Relaxed surfaces of SrNi (P63/mmc)

Miller indices refer to the conventional cell with roughly a = 4.0 Å, c = 15.5 Å. A slab's termination, or an adsorbate's site, needn't be the most stable one. Unless it was free, the lattice is the bulk crystal's, which may come from another functional.

A (0001) slab (4 Ni and 4 Sr atoms), relaxed in r2SCAN:
8
Lattice="4.0504 0 0 -2.0252 3.5077 0 0 0 27.336" pbc="T T F"
Sr 0 2.338 7.689
Ni 0 0 9.642
Ni 2.025 1.169 9.646
Sr 0 2.338 11.676
Sr 2.025 1.169 15.66
Ni 0 0 17.694
Ni 0 2.338 17.692
Sr 2.025 1.169 19.645

A (0001) slab with H added as an adsorbate (1 H, 12 Ni and 12 Sr atoms, net moment 0.4 μB), relaxed in r2SCAN with the first 12 atoms held:
25
Lattice="0 7.0154 0 -6.0756 3.5077 0 0 0 27.336" pbc="T T F"
Sr -4.05 2.338 6.439
Sr 0 2.338 6.439
Sr -2.025 5.846 6.439
Ni 0 0 8.392
Ni -2.025 1.169 8.396
Ni -2.025 3.508 8.392
Ni -4.05 4.677 8.396
Ni 0 4.677 8.396
Ni -4.05 7.015 8.392
Sr -4.05 2.338 10.426
Sr 0 2.338 10.426
Sr -2.025 5.846 10.426
Sr -4.115 4.64 14.387
Sr -0.047 4.64 14.387
Sr -2.081 8.163 14.387
Ni -2.083 5.813 16.31
Ni -2.083 3.46 16.419
Ni -4.121 6.989 16.419
Ni -0.045 6.989 16.419
Ni -0.058 2.305 16.459
Ni -4.108 9.321 16.459
Sr -3.995 4.709 18.423
Sr -0.172 4.708 18.422
Sr -2.084 8.02 18.422
H -2.087 5.81 19.614

A (0001) slab with CO added as an adsorbate (1 C, 12 Ni, 1 O and 12 Sr atoms, net moment 1.1 μB), relaxed in r2SCAN with the first 12 atoms held:
26
Lattice="0 7.0154 0 -6.0756 3.5077 0 0 0 27.336" pbc="T T F"
Sr -4.05 2.338 6.439
Sr 0 2.338 6.439
Sr -2.025 5.846 6.439
Ni 0 0 8.392
Ni -2.025 1.169 8.396
Ni -2.025 3.508 8.392
Ni -4.05 4.677 8.396
Ni 0 4.677 8.396
Ni -4.05 7.015 8.392
Sr -4.05 2.338 10.426
Sr 0 2.338 10.426
Sr -2.025 5.846 10.426
Sr -4.033 4.657 14.391
Sr -6.059 8.156 14.391
Sr -2.001 8.153 14.391
Ni -1.995 3.486 16.397
Ni -4.033 6.975 16.411
Ni -4.033 9.325 16.352
Ni -6.068 10.5 16.411
Ni -6.056 5.818 16.454
Ni -2.006 5.819 16.454
Sr -2.076 1.202 18.43
Sr -4.013 4.558 18.43
Sr -5.989 8.195 18.457
C -4.13 9.268 19.924
O -3.088 2.854 20.228

A (0001) slab with CO added as an adsorbate (1 C, 12 Ni, 1 O and 12 Sr atoms, net moment 0.5 μB), relaxed in r2SCAN with the first 12 atoms held:
26
Lattice="0 7.0154 0 -6.0756 3.5077 0 0 0 27.336" pbc="T T F"
Sr -4.05 2.338 6.439
Sr 0 2.338 6.439
Sr -2.025 5.846 6.439
Ni 0 0 8.392
Ni -2.025 1.169 8.396
Ni -2.025 3.508 8.392
Ni -4.05 4.677 8.396
Ni 0 4.677 8.396
Ni -4.05 7.015 8.392
Sr -4.05 2.338 10.426
Sr 0 2.338 10.426
Sr -2.025 5.846 10.426
Sr -2.017 1.221 14.385
Sr -4.05 4.738 14.385
Sr -0.008 4.729 14.385
Ni -4.05 2.403 16.345
Ni -0.009 0.062 16.436
Ni -2.016 3.57 16.436
Ni -4.05 7.062 16.393
Ni -0.005 2.392 16.452
Ni -2.021 5.9 16.452
Sr -2.126 1.247 18.406
Sr -4.05 4.683 18.413
Sr -5.975 8.263 18.406
C -4.05 9.217 20.318
O -4.05 2.465 21.459
